Relaxed structures from a DFT study of the aqueous equilibrium [Cu(SO4)(H2O)5] + SO4²⁻ ⇌ [Cu(SO4)2(H2O)4]²⁻ + H2O; ligand, in any protonation state: sulfate

They can include metastable forms and fragments. Learned potentials proposed many of the starting structures.

A dissolved species (1 Cu, 6 H, 11 O and 2 S atoms, charge -2, doublet), relaxed in B3LYP-D4 in a continuum of water:
20
pbc="F F F"
Cu -0.245 -0.086 -0.714
O -1.83 0.739 0.143
S -1.801 2.107 0.821
O -3.157 2.404 1.286
O -0.833 2.049 1.94
O -1.346 3.097 -0.196
O -0.723 -1.819 0.115
S 0.299 -2.783 0.712
O 1.007 -2.086 1.809
O 1.259 -3.139 -0.371
O -0.426 -3.961 1.191
O 1.243 0.521 0.951
O 1.071 -1.033 -1.915
O -0.033 1.562 -1.857
H 1.26 -0.346 1.418
H 0.624 1.087 1.467
H 1.301 -1.887 -1.442
H 1.902 -0.545 -2.033
H 0.894 1.818 -1.993
H -0.464 2.301 -1.334

A dissolved species (1 Cu, 8 H, 12 O and 2 S atoms, charge -2, doublet), relaxed in B3LYP-D4 in a continuum of water:
23
pbc="F F F"
Cu 0.154 0.016 0.157
O -1.485 -1.102 -0.088
S -1.554 -2.611 0.089
O -2.948 -3.025 -0.077
O -0.672 -3.239 -0.925
O -1.055 -2.928 1.458
O -0.26 0.923 -1.577
S -0.22 2.424 -1.818
O 1.13 2.911 -1.413
O -1.258 3.06 -0.969
O -0.467 2.663 -3.241
O 1.504 -1.598 -1.013
O -1.144 1.65 1.366
O 0.618 -0.951 1.894
O 1.791 1.197 0.455
H 0.819 -2.308 -1.06
H 2.192 -1.953 -0.431
H -0.581 2.131 1.992
H -1.275 2.275 0.612
H 0.377 -0.409 2.663
H 0.012 -1.749 1.913
H 2.604 0.707 0.254
H 1.717 1.916 -0.239

A dissolved species (1 Cu, 4 H, 10 O and 2 S atoms, charge -2, doublet), relaxed in B3LYP-D4 in a continuum of water:
17
pbc="F F F"
Cu -0.084 -0.378 0.496
O -0.456 0.701 2.18
S -1.668 -0.135 2.583
O -1.441 -0.801 3.86
O -2.883 0.673 2.569
O -1.682 -1.151 1.439
O 1.644 0.463 0.088
S 2.173 0.644 -1.334
O 3.505 1.243 -1.243
O 2.221 -0.702 -1.968
O 1.224 1.516 -2.067
O -1.221 0.854 -1.073
O 0.266 -1.95 -0.721
H -1.671 1.605 -0.657
H -0.436 1.238 -1.535
H -0.49 -2.18 -1.285
H 0.997 -1.641 -1.331

A dissolved species (1 Cu, 4 H, 10 O and 2 S atoms, charge -2, doublet), relaxed in B3LYP-D4 in a continuum of water:
17
pbc="F F F"
Cu 0.393 0.497 0.05
O 1.711 0.589 1.601
S 1.311 2.006 2
O 0.255 2.295 0.93
O 0.714 2.025 3.33
O 2.438 2.922 1.868
O -0.482 -1.468 -2.563
S 0.16 -2.194 -1.433
O 1.051 -1.196 -0.694
O -0.874 -2.672 -0.485
O 1.009 -3.285 -1.908
O -0.581 0.999 -1.65
O -1.37 -0.517 1.102
H -2.215 -0.097 0.882
H -1.479 1.332 -1.489
H -1.364 -1.37 0.603
H -0.678 0.136 -2.146

A dissolved species (1 Cu, 8 H, 12 O and 2 S atoms, charge -2, doublet), relaxed in B3LYP-D4 in a continuum of water:
23
pbc="F F F"
Cu -0.003 -0.003 0
O 0.301 0.414 -1.915
S -0.44 1.468 -2.727
O -1.872 1.088 -2.787
O -0.29 2.77 -2.019
O 0.163 1.514 -4.061
O -0.309 -0.423 1.914
S 0.444 -1.467 2.729
O 1.869 -1.065 2.797
O 0.316 -2.77 2.02
O -0.166 -1.521 4.06
O 0.037 1.992 0.476
O -2.4 0.122 -0.292
O -0.04 -1.998 -0.474
O 2.395 -0.123 0.292
H -0.118 2.468 -0.388
H -2.384 0.426 -1.231
H 2.719 0.79 0.316
H 0.128 -2.472 0.389
H 2.381 -0.417 1.234
H -0.696 2.236 1.063
H -2.724 -0.79 -0.326
H 0.689 -2.24 -1.068

A dissolved species (1 Cu, 6 H, 11 O and 2 S atoms, charge -2, doublet), relaxed in B3LYP-D4 in a continuum of water:
20
pbc="F F F"
Cu 0.461 0.065 -0.464
O -0.488 -1.195 -1.621
S -1.837 -1.78 -1.187
O -1.623 -2.509 0.087
O -2.775 -0.65 -0.984
O -2.286 -2.674 -2.256
O 0.704 0.547 2.853
S 0.873 1.762 2.019
O 1.444 1.323 0.666
O -0.441 2.401 1.768
O 1.829 2.699 2.611
O 2.012 0.22 -1.958
O -1.091 1.451 -0.681
O 0.686 -1.425 0.992
H 2.881 0.451 -1.591
H 2.153 -0.604 -2.452
H -1.886 0.865 -0.731
H -1.095 1.896 0.202
H -0.153 -1.938 0.895
H 0.631 -0.905 1.831

A dissolved species (1 Cu, 4 H, 10 O and 2 S atoms, charge -2, doublet), relaxed in B3LYP-D4 in a continuum of water:
17
pbc="F F F"
Cu -0.096 0.599 0.205
O 1.293 1.831 -0.628
S 1.693 2.463 0.703
O 1.42 3.895 0.702
O 3.077 2.146 1.034
O 0.733 1.73 1.643
O -0.876 -0.033 -1.484
S -1.431 -1.445 -1.673
O -1.99 -1.529 -3.021
O -0.318 -2.403 -1.476
O -2.474 -1.656 -0.632
O -1.649 -0.073 1.302
O 1.19 -1.285 0.496
H -2.093 -0.756 0.72
H -1.375 -0.533 2.113
H 2.104 -1.118 0.22
H 0.792 -1.832 -0.224

A dissolved species (1 Cu, 8 H, 12 O and 2 S atoms, charge -2, doublet), relaxed in B3LYP-D4 in a continuum of water:
23
pbc="F F F"
Cu -0.109 0.122 0.092
O -0.195 -0.886 -1.629
S -1.437 -1.538 -2.218
O -1.883 -2.609 -1.295
O -2.492 -0.489 -2.324
O -1.087 -2.071 -3.537
O 1.626 -0.789 0.486
S 2.865 -0.127 1.068
O 3.873 -1.165 1.294
O 3.343 0.896 0.105
O 2.469 0.53 2.346
O -0.036 1.131 1.856
O -1.855 1.082 -0.322
O -1.299 -1.668 1.202
O 1.084 1.908 -1.04
H -2.258 0.579 -1.09
H 0.875 2.763 -0.637
H -2.106 -1.33 1.618
H 0.902 1.014 2.191
H -1.607 -2.12 0.38
H 1.977 1.672 -0.69
H -2.489 1.01 0.41
H -0.161 2.085 1.733

A dissolved species (1 Cu, 4 H, 10 O and 2 S atoms, charge -2, doublet), relaxed in B3LYP-D4 in a continuum of water:
17
pbc="F F F"
Cu 0.616 0.012 0.179
O 0.056 1.033 -1.402
S -1.127 0.633 -2.284
O -1.187 1.571 -3.405
O -2.353 0.685 -1.454
O -0.885 -0.76 -2.75
O 1.292 1.605 1.253
S 1.908 0.743 2.35
O 1.587 -0.651 1.806
O 3.35 0.945 2.425
O 1.235 0.966 3.625
O -1.517 -0.107 1.011
O 0.603 -1.746 -0.817
H -2.007 0.14 0.188
H -1.782 -1.02 1.203
H 0.019 -1.578 -1.611
H 0.193 -2.47 -0.316

A dissolved species (1 Cu, 6 H, 11 O and 2 S atoms, charge -2, doublet), relaxed in B3LYP-D4 in a continuum of water:
20
pbc="F F F"
Cu -0.252 -0.217 0.215
O 0.659 -1.557 -0.882
S 0.752 -1.475 -2.409
O 1.429 -2.687 -2.871
O 1.521 -0.253 -2.751
O -0.632 -1.379 -2.935
O -1.008 1.107 1.446
S -0.023 1.83 2.374
O -0.778 2.841 3.116
O 1.033 2.431 1.529
O 0.556 0.803 3.279
O -2.165 -0.698 -0.795
O 0.051 -1.425 1.864
O 0.374 1.377 -0.948
H -1.799 -0.95 -1.679
H -2.705 0.092 -0.951
H 0.317 -0.764 2.558
H 0.806 -2.024 1.75
H 0.855 1.928 -0.293
H 1.007 1.02 -1.619

A dissolved species (1 Cu, 6 H, 11 O and 2 S atoms, charge -2, doublet), relaxed in B3LYP-D4 in a continuum of water:
20
pbc="F F F"
Cu -0.27 -0.131 0.182
O 0.728 -1.468 -0.843
S 0.886 -1.422 -2.366
O 1.635 -2.615 -2.764
O 1.617 -0.178 -2.707
O -0.475 -1.4 -2.955
O -1.068 1.202 1.381
S -0.104 1.916 2.336
O -0.873 2.926 3.065
O 0.974 2.517 1.519
O 0.449 0.882 3.249
O -2.132 -0.557 -0.968
O -0.087 -1.344 1.841
O 0.375 1.449 -0.976
H -2.64 -1.286 -0.579
H -1.708 -0.934 -1.779
H 0.175 -0.688 2.541
H 0.652 -1.968 1.758
H 0.833 2.01 -0.311
H 1.032 1.089 -1.622

A dissolved species (1 Cu, 8 H, 12 O and 2 S atoms, charge -2, doublet), relaxed in B3LYP-D4 in a continuum of water:
23
pbc="F F F"
Cu 0.108 -0.215 0.037
O -0.491 1.174 1.313
S -0.364 1.082 2.831
O -0.868 2.333 3.398
O -1.152 -0.085 3.292
O 1.077 0.881 3.147
O 0.927 1.431 -1.463
S 0.606 1.257 -2.91
O 1.158 2.356 -3.715
O -0.885 1.199 -3.057
O 1.177 -0.056 -3.36
O 1.915 -0.343 0.966
O -0.758 -1.995 1.395
O -1.699 -0.077 -0.913
O 0.73 -1.606 -1.301
H 0.022 -2.234 -1.514
H -1.515 0.431 -1.765
H -1.007 -1.427 2.163
H 1.778 0.064 1.869
H -1.598 -2.286 1.011
H -2.274 0.496 -0.381
H 2.18 -1.264 1.117
H 0.934 -1.117 -2.161

A dissolved species (1 Cu, 6 H, 11 O and 2 S atoms, charge -2, doublet), relaxed in B3LYP-D4 in a continuum of water:
20
pbc="F F F"
Cu -0.052 0.385 -0.058
O -0.169 -1.059 -1.415
S 1.042 -1.716 -2.072
O 0.551 -2.73 -3.005
O 1.803 -0.648 -2.777
O 1.88 -2.311 -1.003
O -1.499 -0.485 0.96
S -2.825 0.195 1.306
O -3.524 0.532 0.056
O -3.588 -0.742 2.139
O -2.496 1.438 2.068
O 1.161 1.428 -1.302
O 1.686 -0.589 1.09
O -0.161 2.039 1.099
H 1.906 1.85 -0.845
H 1.55 0.765 -1.942
H 1.335 -1.024 1.882
H 1.871 -1.321 0.451
H -1.023 1.943 1.609
H 0.553 2.05 1.758

A dissolved species (1 Cu, 6 H, 11 O and 2 S atoms, charge -2, doublet), relaxed in B3LYP-D4 in a continuum of water:
20
pbc="F F F"
Cu 0.013 -0.259 -0.208
O 0.238 0.209 2.04
S 0.331 1.648 2.437
O 1.513 2.249 1.738
O -0.91 2.342 1.963
O 0.471 1.785 3.893
O 1.143 -1.957 -0.21
S -0.067 -2.883 -0.241
O -1.184 -1.893 0.063
O -0.239 -3.427 -1.593
O 0.027 -3.915 0.781
O -0.226 -0.66 -2.663
O -1.468 1.115 -0.284
O 1.53 1.024 -0.579
H -1.1 -0.372 -2.966
H -0.288 -1.634 -2.63
H -1.378 1.718 -1.039
H -1.355 1.683 0.542
H 1.622 1.585 0.254
H 1.325 1.641 -1.299

A dissolved species with 12 outer waters (1 Cu, 32 H, 24 O and 2 S atoms, charge -2, doublet), relaxed in B3LYP-D4 in a continuum of water:
59
pbc="F F F"
Cu -0.355 -0.099 0.019
O -0.216 0.531 -1.864
S -0.799 1.779 -2.482
O -2.276 1.633 -2.513
O -0.425 2.945 -1.638
O -0.244 1.898 -3.837
O -0.385 -0.815 1.889
S 0.768 -1.57 2.538
O 1.961 -0.69 2.544
O 1.026 -2.782 1.722
O 0.356 -1.907 3.904
O -0.667 1.759 0.792
O -2.832 -0.126 -0.405
O -0.241 -2.008 -0.613
O 2.012 0.258 -0.031
H -0.59 2.401 0.045
H -2.778 0.5 -1.159
H 2.154 1.222 -0.214
H 0.254 -2.503 0.077
H 2.242 0.09 0.905
H -1.612 1.825 1.129
H -3.089 -0.982 -0.821
H 0.233 -2.148 -1.477
O -2.475 -0.077 3.606
H -1.825 -0.459 2.977
H -1.89 0.293 4.302
O 2.259 2.884 -0.703
H 2.3 3.356 0.162
H 1.35 3.02 -1.043
O 1.041 1.94 2.999
H 1.515 1.088 2.887
H 0.389 1.926 2.263
O -0.246 0.642 5.218
H 0.044 -0.252 4.944
H 0.158 1.23 4.545
O -3.186 1.675 1.634
H -3.336 0.992 0.942
H -3.02 1.138 2.448
O 3.379 -3.446 0.455
H 2.581 -3.183 0.971
H 4.122 -3.327 1.065
O -0.136 -0.768 -4.87
H -0.051 0.164 -4.578
H 0.352 -1.289 -4.192
O -3.383 -2.381 -1.908
H -4.317 -2.627 -1.986
H -3.185 -1.865 -2.732
O 3.303 -1.567 -1.588
H 3.416 -2.274 -0.91
H 2.882 -0.835 -1.073
O -2.805 -0.754 -4.025
H -1.893 -0.883 -4.379
H -2.741 0.096 -3.54
O 1.11 -2.329 -2.908
H 1.991 -2.071 -2.508
H 1.207 -3.253 -3.182
O 2.52 3.95 1.837
H 2.057 4.78 2.022
H 2.016 3.258 2.334

A dissolved species with 12 outer waters (1 Cu, 32 H, 24 O and 2 S atoms, charge -2, doublet), relaxed in B3LYP-D4 in a continuum of water:
59
pbc="F F F"
Cu 0.017 -0.292 -0.086
O 0.03 0.145 -2.003
S -0.581 1.352 -2.67
O -2.041 1.316 -2.508
O -0.013 2.569 -2.017
O -0.179 1.304 -4.091
O -0.088 -0.804 1.798
S 0.82 -1.743 2.556
O 2.193 -1.199 2.556
O 0.78 -3.071 1.898
O 0.273 -1.808 3.93
O -0.12 1.666 0.519
O -2.458 -0.227 -0.098
O 0.169 -2.261 -0.66
O 2.416 -0.218 -0.145
H -0.212 2.233 -0.283
H -2.542 0.256 -0.944
H 2.627 0.722 -0.362
H 0.446 -2.763 0.142
H 2.642 -0.372 0.791
H -0.939 1.767 1.082
H -2.649 -1.174 -0.298
H 0.926 -2.319 -1.31
O 1.736 -0.723 -4.574
H 1.073 -0.017 -4.409
H 1.305 -1.319 -5.205
O 1.954 3.082 1.713
H 1.155 2.631 1.365
H 2.196 2.514 2.481
O -2.255 1.537 2.1
H -1.785 1.197 2.893
H -2.499 0.758 1.56
O -2.489 -2.328 3.975
H -1.531 -2.113 4.025
H -2.905 -1.511 3.658
O 2.342 -2.086 -2.203
H 2.584 -1.391 -1.552
H 2.121 -1.598 -3.031
O 2.205 1.32 3.857
H 2.297 0.448 3.416
H 1.264 1.34 4.126
O 0.203 4.952 -3.418
H 0.121 4.096 -2.942
H 0.55 4.711 -4.289
O -0.643 0.865 4.338
H -0.412 -0.088 4.325
H -1.008 1.027 5.221
O 2.721 2.411 -0.921
H 2.59 2.762 -0.013
H 1.848 2.51 -1.35
O -1.936 -4.064 1.845
H -0.982 -3.844 1.824
H -2.278 -3.503 2.578
O -1.763 -0.103 -5.911
H -1.213 0.408 -5.278
H -1.429 0.153 -6.784
O -2.563 -2.939 -0.61
H -2.458 -3.359 0.279
H -1.633 -2.816 -0.89

A dissolved species with 12 outer waters (1 Cu, 30 H, 23 O and 2 S atoms, charge -2, doublet), relaxed in B3LYP-D4 in a continuum of water:
56
pbc="F F F"
Cu 0.564 0.624 -1.105
O -1.113 1.517 -0.476
S -1.209 2.953 0.03
O -2.625 3.257 0.242
O -0.426 3.055 1.282
O -0.621 3.843 -1.004
O 0.02 -1.059 -0.23
S 0.909 -1.96 0.596
O 1.367 -1.215 1.79
O 2.088 -2.339 -0.242
O 0.129 -3.145 0.962
O 1.695 1.346 0.818
O 1.976 -0.377 -2.117
O 0.982 2.171 -2.294
H 1.604 0.537 1.369
H 1.051 1.998 1.173
H 2.272 -1.132 -1.559
H 2.754 0.212 -2.29
H 1.959 2.299 -2.358
H 0.562 2.982 -1.913
O -3.93 1.878 2.325
H -3.618 2.436 1.582
H -3.174 1.927 2.955
O 4.381 1.406 0.193
H 4.53 0.432 0.256
H 3.453 1.514 0.503
O -1.679 -3.045 -2.508
H -0.733 -3.296 -2.433
H -1.998 -2.977 -1.584
O -4.27 -4.597 1.546
H -3.641 -3.983 1.094
H -4.184 -4.384 2.487
O 3.658 1.718 -2.362
H 4.375 1.914 -2.982
H 4.059 1.673 -1.449
O -2.742 -0.277 1.003
H -3.327 0.369 1.462
H -2.159 0.278 0.443
O -2.544 -2.915 0.22
H -1.623 -3.057 0.532
H -2.732 -1.982 0.473
O 4.628 -1.36 0.39
H 3.741 -1.734 0.191
H 5.213 -1.741 -0.281
O -2.063 4.207 -3.375
H -2.976 4.402 -3.116
H -1.588 4.08 -2.524
O -1.471 2.031 3.691
H -1.25 1.073 3.602
H -1.084 2.434 2.885
O -1.054 -0.661 3.202
H -0.167 -0.821 2.822
H -1.649 -0.613 2.417
O 1.062 -3.796 -2.431
H 1.123 -4.744 -2.237
H 1.495 -3.357 -1.667

A dissolved species with 12 outer waters (1 Cu, 30 H, 23 O and 2 S atoms, charge -2, doublet), relaxed in B3LYP-D4 in a continuum of water:
56
pbc="F F F"
Cu -0.695 0.756 -1.003
O -2.211 1.39 0.108
S -2.181 2.613 1.013
O -3.549 2.821 1.512
O -1.235 2.352 2.116
O -1.72 3.771 0.21
O -1 -1.097 -0.363
S 0.092 -2.031 0.104
O 0.706 -1.447 1.327
O 1.119 -2.121 -0.971
O -0.509 -3.334 0.386
O 0.873 1.233 0.692
O 0.491 0.05 -2.448
O -0.633 2.526 -1.93
H 0.971 0.329 1.063
H 0.317 1.711 1.344
H 0.926 -0.765 -2.099
H 1.189 0.716 -2.668
H 0.298 2.727 -2.196
H -0.938 3.207 -1.285
O 3.41 -1.871 1.987
H 2.448 -1.752 1.839
H 3.558 -2.838 1.855
O -5.502 3.295 -0.456
H -6.371 3.327 -0.03
H -4.861 3.216 0.285
O 3.812 -4.548 1.405
H 3.29 -5.14 1.966
H 3.372 -4.582 0.515
O -1.085 -0.27 3.225
H -1.18 0.634 2.863
H -0.481 -0.716 2.599
O -5.133 0.438 1.763
H -5.12 0.295 0.796
H -4.598 1.25 1.855
O 3.753 -0.975 -0.615
H 2.875 -1.308 -0.884
H 3.796 -1.254 0.331
O 3.322 1.747 -0.445
H 2.486 1.698 0.073
H 3.568 0.794 -0.543
O 0.157 -5.769 -0.758
H -0.33 -5.887 -1.588
H -0.157 -4.91 -0.398
O -4.66 0.667 -1.12
H -3.758 0.846 -0.784
H -5.092 1.545 -1.044
O 2.627 -4.497 -1.054
H 2.207 -3.61 -1.062
H 1.849 -5.099 -1.027
O 1.962 2.302 -2.676
H 2.58 2.174 -1.901
H 2.488 2.661 -3.405
O 0.972 4.612 0.543
H 1.455 3.772 0.506
H 0.031 4.347 0.474
